Relaxed surfaces of Ta2Hf2Mg3N8 (C2/m)

Miller indices refer to the conventional cell with roughly a = 10.8 Å, b = 6.2 Å, c = 6.2 Å, beta = 125.3°. A slab's termination, or an adsorbate's site, needn't be the most stable one. Unless it was free, the lattice is the bulk crystal's, which may come from another functional.

A (100) slab (6 Hf, 9 Mg, 24 N and 6 Ta atoms), relaxed in r2SCAN with the first 15 atoms held:
45
Lattice="6.207 0 0 0 6.3102 0 0 0 26.3136" pbc="T T F"
N 4.675 1.419 11.948
N 4.675 4.891 11.948
Ta 0.005 0 11.986
Ta 3.108 0 11.986
N 1.542 1.419 12.024
Mg 0.005 3.155 11.986
N 1.542 4.891 12.024
N 0.064 0 14.055
N 3.083 0 14.133
Hf 1.559 1.578 14.21
Mg 4.663 1.578 14.21
Hf 1.559 4.733 14.21
Mg 4.663 4.733 14.21
N 0.035 3.155 14.287
N 3.055 3.155 14.366
Mg 2.863 0 7.53
N 1.528 1.769 7.525
N 1.528 4.541 7.525
N 4.536 1.729 7.611
Ta 0.18 3.155 7.646
N 4.536 4.581 7.611
Ta 3.161 3.155 7.657
N 3.165 3.155 9.606
Hf 4.675 1.534 9.705
N 0.007 3.155 9.673
Hf 4.675 4.776 9.705
Mg 1.567 1.568 9.801
Mg 1.567 4.742 9.801
N 3.122 0 9.857
N 6.169 0 9.912
Mg 3.143 0 16.402
N 1.63 1.719 16.381
N 1.63 4.591 16.381
N 4.681 1.72 16.49
Ta 3.015 3.155 16.453
Ta 6.145 3.155 16.467
N 4.681 4.59 16.49
N 6.183 3.155 18.467
N 3.168 0 18.557
Mg 1.526 1.452 18.557
Hf 4.673 1.506 18.577
N 3.175 3.155 18.592
Hf 4.673 4.804 18.577
Mg 1.526 4.858 18.557
N 6.11 0 18.937

A (001) slab (12 Hf, 18 Mg, 48 N and 12 Ta atoms), relaxed in r2SCAN with the first 36 atoms held:
90
Lattice="6.3102 0 0 0 10.853 0 0 0 30.2634" pbc="T T F"
Ta 0 1.871 12.588
Mg 1.578 4.584 12.588
Mg 4.733 4.584 12.588
Ta 3.155 7.298 12.588
Mg 1.578 10.011 12.588
Mg 4.733 10.011 12.588
N 0 3.617 13.839
N 3.155 9.043 13.839
N 1.419 1.005 13.894
N 4.891 1.005 13.894
N 1.736 6.431 13.894
N 4.575 6.431 13.894
N 3.155 3.791 13.995
N 0 9.217 13.995
Ta 0 0.093 15.132
Mg 3.155 0.093 15.132
Hf 1.578 2.807 15.132
Hf 4.733 2.807 15.132
Mg 0 5.52 15.132
Ta 3.155 5.52 15.132
Hf 1.578 8.233 15.132
Hf 4.733 8.233 15.132
N 0 1.823 16.268
N 3.155 7.249 16.268
N 3.155 1.997 16.424
N 1.736 4.608 16.37
N 4.575 4.608 16.37
N 0 7.423 16.424
N 1.419 10.035 16.37
N 4.891 10.035 16.37
Mg 1.578 1.029 17.676
Mg 4.733 1.029 17.676
Ta 3.155 3.742 17.676
Mg 1.578 6.455 17.676
Mg 4.733 6.455 17.676
Ta 0 9.169 17.676
Ta 3.24 10.798 7.668
Mg 1.595 2.826 7.873
Mg 1.447 8.091 7.859
N 1.783 9.996 8.522
N 3.128 1.613 8.566
N 4.579 10.071 8.679
N 0.1 1.843 8.89
N 3.052 7.371 8.875
N 1.541 4.425 8.995
N 4.695 4.484 8.986
N 0.04 7.335 8.975
Hf 4.731 6.35 9.758
Ta 6.169 3.734 9.903
Hf 4.823 1.003 9.99
Hf 1.514 6.236 10.004
Ta 3.182 8.977 10.115
Hf 1.598 0.977 10.156
Mg 3.156 3.711 10.215
Mg 6.291 8.937 10.281
N 3.18 10.797 11.09
N 6.284 5.33 11.156
N 0.007 0.078 11.282
N 4.872 2.655 11.274
N 4.557 8.209 11.257
N 1.771 8.252 11.299
N 1.452 2.633 11.361
N 3.14 5.599 11.409
N 6.295 0.015 18.854
N 4.607 2.98 18.903
N 1.716 2.958 18.989
N 3.162 5.535 18.982
N 4.926 8.214 18.965
N 1.402 8.257 19.007
N 3.129 0.283 19.107
N 0.025 5.669 19.173
Mg 0.001 1.902 20.048
Mg 3.136 7.529 19.982
Hf 4.753 4.636 20.107
Ta 0.027 7.489 20.149
Hf 1.668 4.611 20.273
Hf 4.669 10.23 20.259
Ta 3.013 1.88 20.36
Hf 1.576 10.116 20.505
N 1.54 1.129 21.278
N 4.697 1.188 21.268
N 3.195 9.131 21.288
N 3.255 3.77 21.374
N 6.207 9.095 21.388
N 1.423 6.395 21.585
N 6.283 4.001 21.698
N 4.938 6.471 21.741
Mg 4.75 2.788 22.39
Mg 4.602 8.375 22.404
Ta 0.085 5.668 22.596

A (11-1) slab (6 Hf, 9 Mg, 24 N and 6 Ta atoms), relaxed in r2SCAN with the first 15 atoms held:
45
Lattice="6.2771 0 0 -0.0317 6.2722 0 0 0 26.2843" pbc="T T F"
N -0.006 6.237 11.925
Ta 1.488 1.487 12.046
Mg 4.626 1.487 12.046
Hf 1.472 4.623 12.046
Mg 4.61 4.623 12.046
N 2.965 6.231 12.026
N 6.256 3.015 12.066
N 2.95 3.009 12.168
N 1.523 1.574 14.159
N 1.53 4.458 14.219
N 4.519 1.597 14.299
Ta 3.025 3.028 14.259
Hf 6.163 3.028 14.259
Mg 3.009 6.164 14.259
N 4.526 4.482 14.359
N 3.241 3.162 7.397
N 6.141 3.16 7.647
Hf 4.671 1.495 7.686
Mg 1.588 1.698 7.715
Mg 1.528 4.642 7.669
N 3.163 6.198 7.68
N 6.123 6.202 7.661
Ta 4.628 4.52 7.79
N 4.72 1.371 9.733
N 4.673 4.716 9.736
Ta -0.014 6.228 9.834
Hf 3.051 6.218 9.828
N 1.437 1.389 9.885
Mg 6.213 3.069 9.859
N 1.392 4.789 9.851
N 3.073 3.024 16.326
N 6.089 3.023 16.423
Mg 1.437 1.419 16.468
Hf 4.561 1.453 16.544
Mg 1.423 4.559 16.481
N 3.043 6.084 16.542
Ta 4.537 4.535 16.577
N 6.041 6.088 16.585
N 4.625 4.646 18.499
N 1.36 1.233 18.617
N 4.667 1.222 18.641
Ta 6.165 6.131 18.565
Mg 0.075 2.967 18.678
Hf 2.896 6.122 18.692
N 1.309 4.722 18.762

A (021) slab (8 Hf, 12 Mg, 32 N and 8 Ta atoms), relaxed in r2SCAN with the first 22 atoms held:
60
Lattice="6.2723 0 0 -3.0346 10.3589 0 0 0 25.6802" pbc="T T F"
Hf 1.657 4.187 10.923
Ta 4.793 4.187 10.923
Hf 3.276 9.367 10.923
N 0.036 2.806 11.441
N 3.257 2.839 11.582
N -1.575 7.891 11.665
N 1.813 7.936 11.71
Mg 1.641 1.35 12.264
Mg 4.777 1.35 12.264
Mg 0.124 6.529 12.264
Ta 3.26 6.529 12.264
N 4.706 5.122 12.817
N 1.822 5.167 12.863
N 3.262 10.22 12.945
N 0.212 10.252 13.086
Hf 3.244 3.691 13.604
Hf -1.41 8.871 13.604
Ta 1.727 8.871 13.604
N 3.241 7.49 14.122
N 4.666 2.216 14.346
N 0.191 7.522 14.264
N 1.782 2.261 14.391
N 3.145 0.615 7.768
N 0.163 0.68 7.777
N 0.063 6.827 8.078
Hf 1.747 9.877 8.277
Hf 0.069 4.806 8.37
N 0.042 8.217 8.386
Ta -1.312 9.928 8.394
N 1.466 3.398 8.945
N 4.927 3.417 9.007
N 3.238 8.448 9.017
Mg 3.216 2.061 9.243
Ta 0.068 1.869 9.394
Mg -1.5 7.084 9.615
Mg 1.673 7.1 9.612
N 4.917 0.521 10.104
N 1.516 0.497 10.164
N 0.046 5.521 10.373
N 3.266 5.608 10.409
Mg 1.748 6.035 14.842
Mg 0.112 0.84 14.912
Ta 3.135 0.856 14.863
Mg -1.328 5.954 14.865
N 1.631 9.813 15.498
N 3.385 4.573 15.618
N -1.256 9.862 15.575
N 0.221 4.605 15.876
Hf 4.904 3.099 16.116
Hf 0.117 8.378 16.337
Ta 1.748 3.191 16.562
N 1.627 6.959 16.848
N 0.219 1.828 16.933
N 3.315 1.867 16.859
N -1.135 6.823 17.205
Mg 3.319 5.916 17.328
Mg 4.809 0.427 17.417
Mg 1.788 0.459 17.545
Ta 0.451 5.675 17.499
N 1.833 4.352 18.097
